Relaxed surfaces of Sb4Te3 (R-3m)

Miller indices refer to the conventional cell with roughly a = 4.3 Å, c = 83.6 Å. A slab's termination, or an adsorbate's site, needn't be the most stable one. Unless it was free, the lattice is the bulk crystal's, which may come from another functional.

A (0 1 -1 14) slab (32 Sb and 24 Te atoms), relaxed in r2SCAN+D4 with the first 28 atoms held:
56
Lattice="4.3027 0 0 0 33.2122 0 0 0 24.3261" pbc="T T F"
Te 2.151 23.82 10.315
Te 0 2.661 10.432
Sb 0 12.1 10.402
Sb 0 7.495 10.487
Sb 0 17.084 10.549
Te 2.151 19.405 10.517
Sb 0 21.738 10.493
Sb 2.151 0.565 10.602
Te 0 31.457 10.634
Sb 2.151 5.549 10.75
Sb 2.151 10.155 10.664
Te 2.151 14.989 10.719
Sb 2.151 29.124 10.658
Te 0 27.042 10.837
Te 0 21.869 13.489
Te 2.151 0.71 13.607
Sb 2.151 10.149 13.576
Sb 2.151 5.544 13.662
Sb 2.151 15.133 13.724
Te 0 17.454 13.692
Sb 2.151 19.787 13.668
Sb 0 8.204 13.839
Sb 0 27.173 13.833
Te 2.151 29.506 13.809
Sb 0 31.826 13.777
Sb 0 3.598 13.924
Te 0 13.038 13.894
Te 2.151 25.091 14.011
Te 0 25.912 7.254
Te 0 21.453 7.376
Sb 2.151 24.002 7.437
Te 2.151 4.813 7.455
Te 2.151 0.286 7.648
Sb 0 2.843 7.563
Sb 0 7.754 7.605
Sb 0 12.475 7.598
Te 0 17.113 7.646
Sb 2.151 19.328 7.585
Sb 0 31.259 7.617
Sb 2.151 9.645 7.659
Sb 2.151 14.432 7.728
Te 2.151 29.13 7.771
Sb 2.151 1.267 16.598
Te 2.151 19.781 16.555
Sb 0 3.223 16.728
Sb 2.151 6.053 16.667
Sb 0 7.945 16.721
Te 2.151 15.413 16.678
Sb 0 17.652 16.709
Sb 2.151 29.582 16.741
Te 0 31.797 16.68
Sb 0 12.856 16.763
Te 2.151 10.885 16.871
Sb 2.151 24.909 16.889
Te 0 27.458 16.95
Te 0 22.999 17.072
